Relaxed structures from a DFT study of interstitial H near the interface of amorphous Al2O3 on amorphous InGaZn4O7

They can include metastable forms and reference structures, such as a clean host or a free molecule. Learned potentials proposed many of the starting structures, and made any amorphous part.

A periodic cell (Al52Ga11HIn11O155Zn44, charge +1), relaxed in r2SCAN:
274
Lattice="11 0 0 0 11 0 0 0 25.5228" pbc="T T T"
Zn 3.591 4.382 0.039
Zn 0.51 1.288 0.13
O 5.458 3.696 0.137
O 8.613 7.791 0.21
Al 10.598 4.591 0.36
Ga 6.641 0.525 0.49
Zn 10.61 7.867 0.527
Zn 5.17 8.808 0.482
O 7.03 9.759 0.591
In 7.6 5.899 0.666
O 3.254 8.859 0.692
O 3.092 5.772 1.269
Zn 8.672 2.275 1.398
O 6.019 7.26 1.426
O 3.748 1.717 1.47
H 3.125 2.461 1.462
O 10.452 1.52 1.815
O 7.846 3.961 2.035
O 6.825 1.387 2.092
O 10.853 4.494 2.137
O 0.769 7.647 2.173
In 7.777 8.479 2.151
In 5.841 3.278 2.293
Zn 1.388 5.807 2.318
Zn 4.484 6.582 2.396
Zn 2.335 8.809 2.505
O 8.589 6.572 2.565
O 1.668 10.619 2.796
Zn 10.744 10.872 2.824
Ga 2.993 0.839 3.038
O 9.527 9.376 3.009
Zn 0.339 2.797 3.119
O 4.871 4.899 3.268
O 2.231 2.459 3.609
In 8.98 4.827 3.637
Zn 10.502 7.731 3.645
O 3.779 7.951 3.6
O 6.936 9.621 3.655
O 4.416 0.014 3.778
Zn 6.328 0.645 3.846
O 5.517 2.543 4.329
O 1.961 5.48 4.312
Zn 5.258 8.966 4.435
In 3.415 3.869 4.631
Ga 8.639 10.042 4.627
O 10.24 3.367 4.692
O 10.292 0.192 4.801
Zn 5.749 5.761 4.813
O 0.907 8.38 4.949
O 9.941 6.309 5.033
Zn 2.586 7.314 5.045
O 7.564 5.014 5.253
O 7.671 0.475 5.356
Zn 0.901 10.29 5.431
O 6.359 7.397 5.551
Zn 4.298 0.548 5.668
In 0.429 4.863 5.681
O 8.928 8.654 5.8
Zn 9.46 1.627 5.905
Ga 8.133 6.872 5.903
O 2.442 0.27 6.124
O 4.654 4.67 6.057
In 6.466 3.253 6.167
O 5.057 9.785 6.191
O 1.877 3.6 6.598
In 10.722 7.932 6.699
O 3.282 7.742 6.801
Zn 6.643 10.83 6.91
O 5.392 1.489 6.995
Zn 1.562 1.673 7.025
O 8.218 2.491 7.138
Zn 5.384 8.175 7.234
O 0.612 6.143 7.416
O 0.771 9.552 7.446
Zn 2.883 9.619 7.373
O 10.739 1.516 7.575
O 8.785 6.92 7.723
Zn 4.692 5.139 7.946
O 6.255 4.057 8.188
Zn 2.385 6.813 8.202
O 6.759 9.62 8.408
Zn 9.731 2.889 8.539
Ga 1.99 3.868 8.478
O 5.609 6.773 8.521
Zn 4.262 1.223 8.559
Zn 0.056 10.89 8.647
Zn 7.027 2.387 8.789
O 2.579 2.149 8.855
Zn 7.301 5.635 8.862
Zn 10.258 5.72 8.938
O 3.861 10.336 8.903
O 3.133 5.146 9.101
In 8.352 8.53 9.174
O 8.796 4.485 9.334
O 0.415 4.018 9.391
O 9.528 10.168 9.683
O 2.349 7.767 9.816
O 5.713 1.417 9.912
O 8.583 2.061 10.071
Zn 5.697 10.247 10.061
O 10.426 7.171 10.213
O 1.173 0.006 10.252
O 7.527 7.082 10.414
Zn 5.518 7.293 10.384
In 2.848 9.636 10.67
Ga 8.562 0.39 10.819
In 2.158 1.732 10.96
Ga 1.072 7.289 11.02
Ga 8.431 3.699 11.105
Zn 3.467 5.131 11.202
O 4.761 8.857 11.23
O 6.607 3.927 11.329
O 7.189 10.347 11.324
Ga 5.417 2.494 11.371
Zn 0.418 4.419 11.36
Zn 10.797 10.023 11.409
O 3.713 3.211 11.485
Zn 8.98 6.957 11.725
O 3.499 0.341 11.79
O 9.614 4.964 11.826
O 4.935 6.159 11.931
O 1.7 5.8 12.02
O 1.189 8.829 12.018
O 0.723 2.683 12.142
O 9.766 0.439 12.195
O 9.387 8.654 12.631
Zn 6.463 5.322 12.761
O 8.449 2.669 12.879
Zn 4.725 7.862 12.97
Zn 7.729 9.586 13.019
O 5.64 1.641 13.107
Ga 10.18 2.009 13.122
Al 4.121 0.552 13.399
O 7.994 6.241 13.608
Zn 0.002 8.586 13.664
Zn 9.665 5.302 13.784
O 3.004 7.552 13.872
Zn 4.303 3.282 14.042
Al 1.995 6.096 14.004
Ga 7.102 2.443 14.106
Zn 1.566 2.712 14.128
O 6.319 8.318 14.113
O 2.722 4.457 14.215
O 0.212 6.683 14.223
O 3.189 1.689 14.264
O 6.167 4.091 14.324
O 4.214 10.005 14.322
O 0.199 1.27 14.408
O 10.527 3.746 14.373
O 7.194 10.626 14.608
O 1.216 9.627 14.801
Al 2.842 8.943 14.932
Al 7.564 7.32 14.968
Al 5.761 9.764 15.256
Al 0.356 0.002 15.524
O 7.754 1.895 15.767
O 9.023 7.858 15.843
Al 8.107 0.192 15.973
O 4.353 5.726 16.012
O 1.82 6.034 15.983
O 9.703 10.453 15.963
Al 10.736 3.782 16.096
Al 2.953 4.46 16.124
Al 5.878 4.776 16.052
Al 0.179 6.726 16.055
O 1.481 3.267 16.245
O 4.571 3.26 16.156
O 6.871 6.36 16.262
O 5.304 0.175 16.56
O 10.072 5.433 16.567
O 3.162 8.464 16.593
O 6.291 8.889 16.714
O 0.951 0.492 17.026
O 7.349 4.14 16.983
Al 9.725 8.99 16.966
Al 4.817 1.797 17.117
O 0.322 8.214 17.071
O 9.831 2.848 17.215
Al 3.485 6.525 17.397
Al 1.607 1.98 17.492
Al 7.924 2.537 17.535
Al 8.47 5.411 17.486
O 7.706 0.003 17.721
Al 6.397 7.468 17.822
Al 1.908 8.711 17.842
O 3.049 4.754 17.91
O 3.269 1.554 17.97
Al 6.042 10.245 17.981
O 6.124 2.335 18.259
O 4.992 6.579 18.464
O 7.738 6.597 18.607
O 2.39 7.228 18.617
O 9.469 9.435 18.676
O 1.064 2.925 18.89
O 2.192 10.077 18.905
O 9.134 4.571 19.038
O 8.774 1.892 19.086
Al 10.168 3.082 19.058
O 6.003 8.825 19.113
Al 8.899 0.131 19.225
O 5.055 0.116 19.339
Al 3.303 0.384 19.314
Al 2.444 4.153 19.406
Al 5.653 3.086 19.775
O 3.842 3.126 20.111
O 6.414 4.668 20.096
O 1.14 5.278 20.055
Al 8.188 5.597 20.138
Al 5.178 5.935 20.102
Al 9.997 8.492 20.062
O 0.723 8.422 20.189
O 10.677 0.253 20.299
Al 2.016 6.956 20.321
O 9.359 6.961 20.461
Al 1.184 10.156 20.487
Al 5.031 8.643 20.578
O 7.719 10.835 20.558
O 3.565 5.616 20.682
Al 6.061 0.35 20.864
O 2.491 0.428 20.919
O 10.492 3.07 20.901
O 3.3 8.333 20.954
O 5.706 2.034 21.218
O 5.798 7.154 21.268
Al 0.568 4.358 21.407
Al 10.674 1.476 21.639
O 9.468 9.163 21.634
O 5.276 9.989 21.675
Al 4.035 2.686 21.893
O 8.392 5.511 22.019
O 2.189 3.742 22.088
O 1.801 6.639 22.137
Al 9.023 7.275 22.182
Al 8.399 10.491 22.211
O 0.943 10.03 22.434
O 9.178 1.148 22.494
Al 3.241 5.356 22.506
Al 2.237 0.337 22.739
Al 2.896 8.129 22.687
O 0.941 1.672 22.916
O 4.649 4.105 22.862
O 6.818 0.291 23.016
O 10.83 4.727 22.997
O 3.767 1.323 23.081
Al 5.963 7.199 23.143
O 7.646 7.852 23.071
Al 8.956 4.538 23.333
O 4.134 6.887 23.307
O 10.416 7.472 23.276
O 7.521 3.364 23.38
Al 10.592 9.28 23.43
O 3.317 9.8 23.445
Al 5.138 10.4 23.425
Al 7.866 1.648 23.546
Al 0.796 6.379 23.724
Al 1.444 3.341 23.795
O 8.956 9.955 23.883
Al 6.018 4.175 24.008
O 2.264 5.159 24.095
O 5.8 8.822 24.135
O 1.872 7.899 24.183
O 6.433 5.848 24.284
Al 7.744 8.87 24.577
O 2.74 2.834 24.94
Al 3.596 1.338 25.035
Al 2.082 9.531 24.982
O 2.104 0.332 25.055
O 5.054 0.324 25.072
O 0.194 3.133 25.105
O 9.007 4.766 25.098
O 0.265 9.526 25.144
O 8.023 1.478 25.267
Zn 3.109 6.91 25.259
O 0.308 6.115 25.455

A periodic cell (Al52Ga11HIn11O155Zn44, charge -1), relaxed in r2SCAN:
274
Lattice="11 0 0 0 11 0 0 0 25.5228" pbc="T T T"
Zn 0.556 1.354 0.156
O 5.402 3.742 0.23
O 8.621 7.787 0.196
Al 10.574 4.577 0.306
Zn 5.15 8.76 0.441
Ga 6.662 0.534 0.493
Zn 10.636 7.859 0.515
O 7.035 9.763 0.56
Zn 3.308 3.986 0.715
In 7.58 5.878 0.704
O 3.294 8.969 0.763
O 3.193 5.882 1.209
Zn 8.668 2.313 1.412
O 6.061 7.289 1.44
O 3.923 1.826 1.674
O 10.485 1.588 1.81
H 2.019 3.816 1.923
O 7.772 3.983 2.036
O 6.926 1.346 2.113
O 10.659 4.522 2.097
In 7.806 8.504 2.131
Zn 1.44 5.713 2.21
O 0.816 7.593 2.159
In 5.783 3.189 2.287
Zn 4.523 6.599 2.393
Zn 2.372 8.793 2.491
O 8.598 6.609 2.604
Zn 10.733 10.942 2.781
Zn 0.524 2.932 3.029
O 9.584 9.384 2.991
O 1.706 10.623 3.004
Ga 3.077 0.912 3.058
O 4.856 4.885 3.273
In 8.992 4.808 3.599
Zn 10.523 7.686 3.589
O 3.814 7.946 3.629
O 6.996 9.621 3.668
O 4.448 10.993 3.849
Zn 6.36 0.638 3.869
O 2.205 2.295 3.989
O 5.597 2.523 4.343
O 1.956 5.483 4.33
Zn 5.298 8.974 4.416
In 3.413 3.878 4.602
Ga 8.703 10.039 4.629
O 10.296 3.374 4.659
O 10.344 0.178 4.795
Zn 5.78 5.726 4.783
O 0.949 8.399 4.924
O 9.954 6.34 5.038
Zn 2.611 7.284 5.038
Zn 1.131 10.342 5.027
O 7.599 4.993 5.246
O 7.732 0.468 5.372
O 6.382 7.361 5.535
Zn 4.296 0.471 5.732
In 0.425 4.866 5.682
Zn 9.497 1.63 5.87
Ga 8.162 6.858 5.882
O 8.933 8.672 5.852
O 4.662 4.651 6.049
O 2.434 0.161 6.215
In 6.488 3.241 6.152
O 5.144 9.745 6.203
O 1.848 3.601 6.644
In 10.775 7.987 6.639
O 3.274 7.709 6.819
Zn 1.535 1.678 6.874
Zn 6.697 10.803 6.905
O 5.418 1.461 7.015
O 8.249 2.494 7.131
Zn 5.335 8.109 7.185
O 0.595 6.16 7.412
Zn 2.783 9.56 7.448
O 10.76 1.494 7.576
O 8.74 6.87 7.726
O 0.808 9.361 7.724
Zn 4.687 5.117 7.931
O 6.265 4.046 8.182
Zn 2.348 6.801 8.226
Zn 4.251 1.182 8.546
Zn 9.735 2.875 8.524
Ga 1.986 3.821 8.499
O 5.602 6.76 8.515
O 6.815 9.681 8.463
Zn 0.081 10.878 8.634
Zn 7.018 2.354 8.756
Zn 7.314 5.635 8.811
O 2.597 2.125 8.893
Zn 10.261 5.723 8.905
O 3.873 10.295 8.912
O 3.134 5.111 9.105
In 8.383 8.513 9.114
O 8.804 4.482 9.333
O 0.412 4.006 9.407
O 9.533 10.155 9.703
O 5.702 1.418 9.909
O 2.445 7.681 9.895
O 8.581 2.051 10.061
Zn 5.718 10.246 10.068
O 10.452 7.138 10.229
O 1.188 10.995 10.269
O 7.537 7.101 10.401
Zn 5.528 7.301 10.367
In 2.859 9.618 10.67
Ga 8.561 0.38 10.815
In 2.17 1.723 10.969
Ga 1.091 7.266 11.035
Ga 8.432 3.695 11.079
Zn 3.47 5.138 11.168
O 4.782 8.858 11.244
O 6.613 3.915 11.335
Ga 5.423 2.484 11.366
Zn 0.408 4.412 11.357
Zn 10.802 10.007 11.381
O 7.158 10.421 11.386
O 3.728 3.217 11.552
Zn 8.987 6.956 11.701
O 3.507 0.33 11.797
O 9.605 4.956 11.83
O 4.94 6.154 11.919
O 1.7 5.774 12.045
O 1.188 8.816 12.021
O 9.778 0.424 12.188
O 0.728 2.676 12.15
O 9.381 8.641 12.641
Zn 6.468 5.32 12.744
O 8.458 2.664 12.876
Zn 4.724 7.85 12.959
Zn 7.73 9.582 13.017
O 5.637 1.64 13.117
Ga 10.182 1.992 13.107
Al 4.124 0.548 13.403
O 7.986 6.235 13.61
Zn 0.002 8.592 13.661
Zn 9.656 5.3 13.778
O 3.001 7.54 13.867
Zn 4.287 3.287 13.983
Al 1.993 6.08 14
Ga 7.104 2.445 14.093
Zn 1.561 2.708 14.131
O 6.31 8.316 14.108
O 2.715 4.446 14.227
O 0.215 6.687 14.226
O 3.183 1.678 14.268
O 6.163 4.089 14.313
O 4.21 9.998 14.322
O 0.185 1.277 14.419
O 10.538 3.763 14.378
O 7.189 10.62 14.609
O 1.22 9.639 14.804
Al 2.84 8.934 14.923
Al 7.547 7.314 14.963
Al 5.758 9.758 15.252
Al 0.353 0.008 15.533
O 7.773 1.894 15.748
O 8.999 7.851 15.84
O 9.7 10.44 15.946
Al 8.107 0.187 15.965
Al 5.873 4.774 16.035
O 4.337 5.705 16.018
O 1.817 6.016 15.991
O 4.565 3.253 16.13
Al 10.745 3.792 16.098
Al 2.958 4.433 16.136
Al 0.186 6.717 16.05
O 6.823 6.369 16.247
O 1.479 3.263 16.25
O 5.298 0.167 16.548
O 10.078 5.439 16.58
O 3.157 8.441 16.576
O 6.291 8.892 16.71
O 0.905 0.525 17.042
O 7.367 4.154 16.956
O 0.311 8.209 17.047
Al 9.71 8.98 16.953
Al 4.808 1.791 17.083
O 9.832 2.87 17.217
Al 3.472 6.492 17.404
Al 1.596 1.996 17.514
Al 7.938 2.543 17.506
Al 8.49 5.403 17.504
O 7.707 0.001 17.708
Al 6.381 7.466 17.809
Al 1.899 8.679 17.817
O 3.264 1.545 17.939
O 3.044 4.722 17.934
Al 6.045 10.249 17.978
O 6.134 2.338 18.189
O 4.977 6.581 18.456
O 7.747 6.618 18.583
O 2.374 7.207 18.606
O 9.455 9.429 18.657
O 2.19 10.053 18.841
O 1.06 2.931 18.91
O 8.763 1.897 19.062
Al 10.164 3.082 19.075
O 9.115 4.571 19.054
O 5.978 8.826 19.102
Al 8.911 0.138 19.225
O 5.061 0.136 19.327
Al 3.301 0.357 19.262
Al 2.453 4.172 19.483
Al 5.693 3.099 19.7
O 6.401 4.694 20.03
O 1.081 5.302 20.041
Al 9.963 8.482 20.047
O 3.897 3.1 20.115
Al 8.152 5.615 20.138
Al 5.144 5.934 20.095
O 0.692 8.422 20.124
O 10.647 0.262 20.276
Al 1.96 6.965 20.309
Al 1.149 10.15 20.428
O 9.364 6.941 20.467
O 7.731 10.829 20.541
O 3.516 5.582 20.635
Al 5.011 8.646 20.577
O 2.428 0.412 20.81
Al 6.084 0.347 20.867
O 10.475 3.056 20.911
O 3.276 8.341 20.948
O 5.881 2.075 21.132
O 5.773 7.151 21.247
Al 0.475 4.411 21.416
O 9.433 9.162 21.603
Al 10.709 1.47 21.659
O 5.274 9.988 21.658
Al 4.258 2.624 21.853
O 2.082 3.785 22.022
O 8.256 5.558 21.998
O 1.765 6.675 22.117
Al 9.006 7.295 22.184
Al 8.401 10.513 22.209
O 0.941 10.016 22.365
O 9.193 1.171 22.505
Al 3.186 5.306 22.465
Al 2.319 0.318 22.612
Al 2.85 8.137 22.691
O 3.932 1.164 22.797
O 4.633 4.096 22.813
O 1.032 1.612 22.915
O 10.66 4.86 22.928
O 6.818 0.328 22.972
Al 5.942 7.216 23.138
O 7.624 7.867 23.075
O 4.113 6.856 23.233
Al 8.832 4.593 23.32
O 10.409 7.515 23.269
O 7.422 3.391 23.404
Al 10.614 9.304 23.429
Al 5.061 10.537 23.391
Al 7.85 1.69 23.538
O 3.246 9.84 23.462
Al 0.753 6.366 23.706
Al 1.614 3.296 23.78
O 8.961 9.96 23.866
O 2.188 5.122 24.033
Al 5.889 4.193 24.102
O 5.746 8.869 24.095
O 1.918 7.866 24.234
O 6.386 5.866 24.296
Al 7.737 8.881 24.573
O 2.966 2.758 24.785
O 0.303 3.17 25.041
Al 2.12 9.527 25.046
O 5.062 0.41 25.067
O 8.967 4.744 25.087
Zn 3.19 6.635 25.052
O 0.293 9.531 25.117
O 8.04 1.494 25.255
O 2.152 0.324 25.396
O 0.281 6.106 25.436
Al 3.61 1.325 25.51

A periodic cell (Al52Ga11HIn11O155Zn44, net moment 1 μB), relaxed in r2SCAN:
274
Lattice="11 0 0 0 11 0 0 0 25.5228" pbc="T T T"
Al 3.639 1.398 0.022
Zn 0.491 1.216 0.132
Zn 3.531 4.451 0.052
O 5.501 3.949 0.172
O 8.678 7.755 0.172
Al 10.605 4.439 0.347
Zn 5.061 8.633 0.344
Ga 6.641 0.461 0.511
Zn 2.154 7.1 0.453
O 7.018 9.69 0.564
In 7.494 5.756 0.689
O 3.195 8.895 0.786
Zn 10.417 8.61 0.878
O 2.915 5.66 1.41
O 5.955 7.201 1.38
Zn 8.595 2.23 1.458
O 3.96 1.885 1.69
O 10.418 1.534 1.793
O 6.848 1.327 2.117
O 7.75 3.911 2.059
O 10.847 4.449 2.112
O 0.877 7.635 2.058
In 7.694 8.388 2.126
In 5.685 3.186 2.271
Zn 4.423 6.517 2.373
O 8.506 6.506 2.547
Zn 1.314 5.695 2.607
O 9.658 9.282 2.643
Zn 2.403 8.926 2.677
Zn 10.741 10.92 2.822
Ga 3.051 0.96 3.04
O 1.679 10.688 3.01
Zn 0.337 2.751 3.141
O 4.854 4.883 3.3
In 8.917 4.759 3.641
Zn 10.499 7.706 3.634
O 3.814 7.915 3.631
O 7.009 9.622 3.623
O 2.158 2.43 3.792
O 4.407 10.978 3.809
Zn 6.29 0.667 3.875
O 5.485 2.529 4.384
O 1.955 5.461 4.443
Zn 5.289 8.972 4.445
Ga 8.586 10.057 4.625
O 10.216 0.096 4.746
O 10.183 3.283 4.689
In 3.428 3.838 4.68
Zn 5.731 5.769 4.807
O 0.941 8.354 4.876
O 9.986 6.21 4.956
Zn 2.624 7.281 5.095
O 7.553 5.021 5.286
Zn 0.96 10.289 5.309
O 7.64 0.465 5.392
O 6.359 7.411 5.539
O 9.027 8.527 5.503
Zn 4.279 0.53 5.692
In 0.383 4.772 5.743
Zn 9.434 1.627 5.879
Ga 8.131 6.843 5.856
O 4.66 4.694 6.089
O 2.434 0.234 6.172
In 6.44 3.26 6.194
O 5.087 9.782 6.2
O 1.891 3.578 6.649
In 10.739 7.91 6.648
O 3.284 7.748 6.844
O 5.372 1.485 7.031
Zn 1.552 1.665 7.019
Zn 6.618 10.85 6.96
O 8.195 2.483 7.148
Zn 5.376 8.169 7.238
O 0.61 6.135 7.43
O 0.736 9.542 7.404
Zn 2.832 9.612 7.407
O 10.717 1.503 7.541
O 8.827 7.003 7.656
Zn 4.678 5.137 7.971
O 6.233 4.041 8.233
Zn 2.368 6.795 8.222
O 6.774 9.617 8.431
Zn 9.718 2.895 8.51
Ga 1.989 3.853 8.515
O 5.618 6.768 8.528
Zn 4.24 1.208 8.579
Zn 0.051 10.88 8.622
Zn 7.009 2.356 8.788
O 2.572 2.137 8.901
Zn 7.277 5.621 8.884
Zn 10.27 5.731 8.933
O 3.864 10.317 8.914
O 3.127 5.138 9.143
In 8.379 8.524 9.172
O 8.798 4.511 9.316
O 0.405 4.004 9.41
O 9.533 10.177 9.692
O 2.347 7.764 9.831
O 5.703 1.404 9.931
O 8.59 2.072 10.062
Zn 5.71 10.243 10.072
O 10.424 7.175 10.227
O 1.172 10.992 10.238
O 7.534 7.084 10.415
Zn 5.524 7.301 10.386
In 2.852 9.632 10.678
Ga 8.572 0.404 10.821
In 2.147 1.721 10.978
Ga 1.07 7.289 11.035
Ga 8.438 3.704 11.089
Zn 3.47 5.128 11.214
O 4.769 8.86 11.241
O 6.614 3.929 11.325
O 7.194 10.376 11.34
Ga 5.423 2.495 11.376
Zn 0.423 4.417 11.364
Zn 10.8 10.02 11.4
O 3.723 3.209 11.542
Zn 8.983 6.962 11.73
O 3.482 0.333 11.811
O 9.617 4.962 11.824
O 4.942 6.16 11.933
O 1.7 5.799 12.033
O 1.192 8.832 12.032
O 9.782 0.446 12.194
O 0.73 2.686 12.164
O 9.399 8.661 12.639
Zn 6.473 5.323 12.753
O 8.451 2.666 12.868
Zn 4.733 7.86 12.972
Zn 7.744 9.595 13.014
O 5.642 1.637 13.113
Ga 10.181 2.013 13.131
Al 4.125 0.552 13.409
O 8 6.247 13.598
Zn 0.013 8.602 13.676
Zn 9.666 5.3 13.779
O 3.006 7.548 13.864
Zn 4.298 3.291 14.006
Al 1.997 6.091 14.003
Ga 7.107 2.443 14.096
Zn 1.575 2.7 14.138
O 6.334 8.331 14.097
O 2.713 4.45 14.214
O 0.214 6.686 14.217
O 3.2 1.681 14.29
O 6.174 4.091 14.312
O 4.224 9.998 14.321
O 0.201 1.269 14.418
O 10.512 3.743 14.38
O 7.206 10.643 14.597
O 1.234 9.639 14.826
Al 2.855 8.936 14.928
Al 7.567 7.324 14.959
Al 5.781 9.77 15.242
Al 0.365 0.013 15.548
O 7.788 1.903 15.748
O 9.035 7.839 15.834
O 9.71 10.437 15.947
Al 8.124 0.196 15.961
Al 5.882 4.786 16.035
O 4.341 5.714 15.998
O 1.817 6.027 15.979
Al 0.179 6.724 16.043
O 4.576 3.266 16.131
Al 10.743 3.784 16.099
Al 2.957 4.45 16.127
O 1.481 3.272 16.246
O 6.827 6.379 16.229
O 5.312 0.173 16.539
O 10.089 5.431 16.574
O 3.179 8.432 16.577
O 6.343 8.908 16.694
O 7.378 4.161 16.963
Al 9.723 8.979 16.958
O 0.901 0.542 17.058
Al 4.819 1.8 17.076
O 0.323 8.205 17.058
O 9.838 2.868 17.23
Al 3.493 6.507 17.391
Al 1.603 2.013 17.517
Al 7.943 2.543 17.51
Al 8.513 5.398 17.507
O 7.723 0.026 17.709
Al 6.4 7.473 17.791
Al 1.916 8.669 17.814
O 3.273 1.555 17.927
O 3.054 4.739 17.919
Al 6.063 10.259 17.964
O 6.144 2.345 18.186
O 5.003 6.572 18.432
O 7.762 6.62 18.566
O 2.407 7.213 18.617
O 9.466 9.441 18.659
O 2.211 10.046 18.832
O 1.075 2.954 18.915
O 8.765 1.912 19.085
Al 10.175 3.088 19.084
O 9.147 4.588 19.067
O 5.967 8.836 19.076
Al 8.923 0.15 19.225
Al 3.317 0.36 19.236
O 5.076 0.148 19.312
Al 2.483 4.198 19.471
Al 5.714 3.108 19.698
O 6.426 4.701 20.039
O 3.915 3.118 20.103
O 1.113 5.311 20.068
Al 8.164 5.631 20.131
Al 5.166 5.942 20.076
O 0.715 8.419 20.14
Al 9.989 8.51 20.052
O 10.666 0.26 20.259
Al 2.011 6.977 20.325
Al 1.176 10.15 20.413
O 9.335 6.992 20.457
O 7.746 10.815 20.548
O 3.543 5.595 20.639
Al 5.018 8.656 20.565
O 2.443 0.431 20.783
Al 6.094 0.354 20.844
O 10.502 3.041 20.929
O 3.29 8.35 20.983
O 5.89 2.079 21.131
O 5.825 7.168 21.195
Al 0.53 4.377 21.415
O 9.504 9.193 21.636
O 5.282 10.002 21.65
Al 10.724 1.442 21.656
Al 4.255 2.637 21.839
O 8.328 5.553 22.002
O 2.144 3.793 22.059
O 1.813 6.669 22.14
Al 9.012 7.297 22.176
Al 8.392 10.492 22.222
O 0.956 10.056 22.355
O 9.223 1.137 22.526
Al 3.246 5.348 22.513
Al 2.345 0.326 22.571
O 3.949 1.161 22.776
O 4.678 4.1 22.809
Al 2.942 8.084 22.761
O 1.058 1.614 22.914
O 10.729 4.84 22.943
O 6.83 0.324 22.985
O 7.625 7.93 23.012
Al 5.95 7.229 23.083
O 4.174 6.835 23.184
Al 8.899 4.579 23.317
O 10.419 7.505 23.267
O 7.506 3.371 23.382
Al 10.61 9.316 23.362
Al 5.075 10.567 23.381
O 3.255 9.843 23.482
Al 7.881 1.659 23.556
Al 0.794 6.369 23.625
Al 1.629 3.255 23.771
O 8.964 9.948 23.892
Al 6.007 4.229 23.991
O 2.179 5.124 24.113
O 5.741 8.872 24.076
O 6.531 5.886 24.192
O 1.865 7.896 24.257
Al 7.737 8.855 24.565
O 3.036 2.795 24.746
Al 2.146 9.627 25.002
O 5.052 0.423 25.073
O 0.362 3.093 25.07
O 9.018 4.69 25.112
O 0.303 9.721 25.073
O 8.005 1.454 25.277
O 0.134 6.112 25.381
H 10.28 6.601 25.368
O 2.212 0.369 25.459
